Relaxed crystal structures

ScTaN2 (P63/mmc), relaxed in HSE06:
{"group": "P6_3/mmc", "cell": {"a": 3.05, "c": 10.55}, "sites": [["Sc", "2a", 0, 0, 0], ["Ta", "2c", "1/3", "2/3", 0.25], ["N", "4f", "1/3", "2/3", 0.6238]]}
